Relaxed structures: SnS2 on Bi2Te3

In the stack, the two sheets are strained by up to about 3% to share a cell.

The stack (Bi6S8Sn4Te9), relaxed in r2SCAN+rVV10:
27
Lattice="7.4421 0 0 -3.7211 6.4451 0 0 0 27.9515" pbc="T T F"
Te 0.001 0.001 6.937
Te 3.723 2.149 6.939
Te 0.002 4.297 6.935
Bi 2.483 0.001 8.689
Bi -1.238 2.147 8.69
Bi 2.48 4.298 8.689
Te 4.968 0.009 10.774
Te 1.245 2.141 10.776
Te 4.955 4.297 10.78
Bi 3.719 2.151 12.864
Bi 0.004 4.299 12.861
Bi -3.719 6.441 12.866
Te -1.228 2.174 14.606
Te 2.465 4.296 14.628
Te -1.232 6.422 14.62
S 2.159 1.267 18.041
S 0.3 4.464 18.024
S 4.053 4.467 18.035
S 5.882 1.215 18.052
Sn 0.311 0.168 19.493
Sn 4.025 0.166 19.487
Sn -1.55 3.391 19.484
Sn 2.169 3.397 19.481
S 0.301 2.323 20.931
S 4.03 2.322 20.928
S -1.548 5.549 20.933
S 2.169 5.527 20.932
